Relaxed structures: Pm-3m MgPd(110) on P-4m2 Si3Ge(112) [diamond structure (110)]

3 cells of MgPd(110) on 1 of Si3Ge(112), with [1-11] along [1-10]; the film is strained by +0.8% and +0.5% in the plane and −0.3% along its normal. The learned potential PET-MAD placed the film on the substrate, for up to three pairs of terminations. DFT then relaxed up to 6 Å on each side of the interface, with the rest of the substrate held and the rest of the film rigid, and the same atoms of each slab alone.

The strained slab of Pm-3m MgPd(110) alone (18 Mg and 18 Pd atoms), relaxed in r2SCAN+rVV10:
36
Lattice="5.4703 0 0 0 7.7543 0 0 0 25.6" pbc="T T F"
Mg 3.902 0.303 7.143
Mg 2.079 2.888 7.143
Mg 0.257 5.473 7.143
Pd 1.167 0.303 7.433
Pd 4.814 2.888 7.432
Pd 2.993 5.471 7.433
Pd 2.988 1.593 9.45
Pd 1.166 4.177 9.45
Mg 0.252 1.593 9.519
Mg 3.901 4.177 9.519
Mg 2.077 6.762 9.518
Pd 4.812 6.762 9.45
Pd 1.161 0.298 11.715
Mg 3.897 0.298 11.674
Mg 2.074 2.882 11.674
Pd 4.809 2.882 11.716
Mg 0.251 5.467 11.674
Pd 2.986 5.467 11.715
Mg 0.245 1.586 13.901
Pd 2.981 1.586 13.901
Pd 1.157 4.171 13.901
Mg 3.892 4.171 13.901
Mg 2.069 6.756 13.901
Pd 4.804 6.756 13.901
Pd 1.157 0.293 16.108
Mg 3.892 0.292 16.078
Mg 2.069 2.877 16.078
Pd 4.804 2.878 16.108
Mg 0.245 5.461 16.078
Pd 2.98 5.462 16.108
Pd 2.977 1.579 18.161
Pd 1.153 4.164 18.161
Pd 4.8 6.749 18.161
Mg 0.242 1.578 18.38
Mg 3.889 4.163 18.38
Mg 2.065 6.747 18.38
